Relaxed surfaces of AuAgZn2O4 (C2/m)

Miller indices refer to the conventional cell with roughly a = 5.8 Å, b = 3.1 Å, c = 12.0 Å, beta = 100.0°. A slab's termination, or an adsorbate's site, needn't be the most stable one. Unless it was free, the lattice is the bulk crystal's, which may come from another functional.

A (100) slab (4 Ag, 4 Au, 16 O and 8 Zn atoms), relaxed in r2SCAN with the first 16 atoms held:
32
Lattice="3.1158 0 0 0 11.7339 0 0 0 24.7108" pbc="T T F"
Zn 1.558 8.206 10.063
O 0 3.296 10.8
O 1.558 0.813 10.935
Ag 0 5.393 10.924
O 1.558 9.972 10.913
Au 0 11.259 10.924
O 0 7.49 11.048
Zn 1.558 2.579 11.784
Zn 0 7.969 12.926
O 1.558 3.058 13.663
O 0 0.576 13.798
Ag 1.558 5.155 13.787
O 0 9.735 13.776
Au 1.558 11.022 13.787
O 1.558 7.252 13.911
Zn 0 2.342 14.648
O 0 10.906 6.829
Au 1.558 0.308 7.49
Zn 0 9.205 7.583
O 0 1.396 8.097
O 1.558 4.075 8.129
Ag 1.558 6.088 8.134
O 1.558 8.27 8.095
Zn 0 3.251 8.81
Zn 1.558 7.297 15.901
O 0 2.278 16.615
Ag 0 4.46 16.577
O 0 6.473 16.582
O 1.558 9.152 16.614
Zn 1.558 1.343 17.128
Au 0 10.24 17.22
O 1.558 11.375 17.882

A (201) slab (8 Ag, 8 Au, 32 O and 16 Zn atoms), relaxed in r2SCAN with the first 26 atoms held:
64
Lattice="6.2316 0 0 1.5579 12.3087 0 0 0 25.6831" pbc="T T F"
O 3.116 5.923 10.721
O 6.232 5.923 10.721
O 1.558 8.369 11.167
O 4.674 8.369 11.167
Au 3.116 9.619 11.477
Au 6.232 9.619 11.477
O 1.558 10.868 11.787
O 4.674 10.868 11.787
O 1.558 1.005 12.233
O 4.674 1.005 12.233
Zn 3.116 5.952 12.659
Zn 6.232 5.952 12.659
Ag 1.558 3.016 12.842
Ag 4.674 3.016 12.842
Zn 3.116 0.08 13.024
Zn 6.232 0.08 13.024
O 1.558 5.027 13.45
O 4.674 5.027 13.45
O 3.116 7.473 13.896
O 6.232 7.473 13.896
Au 1.558 8.722 14.206
Au 4.674 8.722 14.206
O 3.116 9.971 14.516
O 6.232 9.971 14.516
O 3.116 0.109 14.963
O 6.232 0.109 14.963
O 3.124 9.898 7.358
O 6.223 9.896 7.358
Zn 3.114 8.048 7.735
Zn 6.233 8.046 7.736
O 4.673 7.024 8.054
O 1.558 7.104 8.092
Ag 4.672 4.674 8.21
Au 1.558 10.829 8.274
Au 4.673 10.837 8.276
O 3.112 11.728 9.148
O 6.234 11.723 9.151
O 3.122 1.977 9.62
O 6.226 1.98 9.619
Zn 1.558 6.785 9.989
Zn 4.674 6.814 10.035
Zn 1.557 1.091 10.233
Zn 4.675 1.079 10.24
Ag 3.08 3.875 10.26
Ag 6.267 3.876 10.26
Ag 3.152 2.157 15.423
Ag 6.196 2.156 15.423
Zn 1.557 4.953 15.443
Zn 4.675 4.941 15.45
Zn 3.116 11.527 15.648
Zn 6.231 11.555 15.694
O 3.11 4.054 16.063
O 6.237 4.052 16.064
O 1.555 6.617 16.532
O 4.677 6.613 16.535
Au 3.116 7.504 17.407
Au 6.232 7.511 17.409
Ag 1.559 1.358 17.473
O 6.231 11.237 17.592
O 3.116 11.316 17.629
Zn 1.556 10.294 17.947
Zn 4.676 10.293 17.948
O 1.566 8.444 18.325
O 4.666 8.443 18.325

A (20-1) slab (8 Ag, 8 Au, 32 O and 16 Zn atoms), relaxed in r2SCAN with the first 26 atoms held:
64
Lattice="6.2316 0 0 1.5579 11.8478 0 0 0 25.7425" pbc="T T F"
O 3.116 1.713 11.539
O 6.232 1.713 11.539
Zn 1.558 9.138 11.743
Zn 4.674 9.138 11.743
Au 1.558 0.462 11.84
Au 4.674 0.462 11.84
Zn 3.116 3.633 11.937
Zn 6.232 3.633 11.937
O 1.558 11.058 12.14
O 4.674 11.058 12.14
O 3.116 8.681 12.871
O 6.232 8.681 12.871
Ag 3.116 6.617 13.258
Ag 6.232 6.617 13.258
O 3.116 4.552 13.644
O 6.232 4.552 13.644
O 1.558 2.175 14.375
O 4.674 2.175 14.375
Zn 3.116 9.6 14.578
Zn 6.232 9.6 14.578
Au 3.116 0.923 14.675
Au 6.232 0.923 14.675
Zn 1.558 4.095 14.773
Zn 4.674 4.095 14.773
O 3.116 11.52 14.976
O 6.232 11.52 14.976
O 4.667 7.881 7.608
Ag 3.35 6.094 7.904
Ag 5.987 6.102 7.903
O 3.083 4.079 8.231
O 6.267 4.092 8.232
O 3.127 10.638 8.622
O 6.22 10.638 8.581
Au 3.115 0.084 8.667
Au 6.231 0.068 8.684
O 4.68 1.352 8.72
O 1.55 1.351 8.764
Zn 4.677 3.323 8.945
Zn 3.269 8.696 8.868
Zn 6.07 8.703 8.867
Zn 1.556 3.322 9.039
O 1.554 8.37 9.876
O 4.671 8.199 10.191
Ag 1.555 6.24 10.353
Ag 4.673 6.136 10.589
O 4.674 4.074 10.89
O 1.558 4.182 10.918
O 1.523 9.015 15.628
O 4.707 9.021 15.625
Ag 1.626 6.904 16.068
Ag 4.603 6.915 16.074
O 1.562 4.718 16.643
O 4.671 4.739 16.633
Zn 3.124 3.855 17.307
Zn 6.225 3.854 17.291
Zn 1.799 9.723 17.391
Zn 4.439 9.728 17.392
Au 1.561 0.884 18.11
Au 4.677 0.903 18.08
O 3.121 8.608 18.063
O 1.505 11.438 18.147
O 3.14 2.22 18.179
O 6.214 2.221 18.169
O 4.734 11.438 18.155
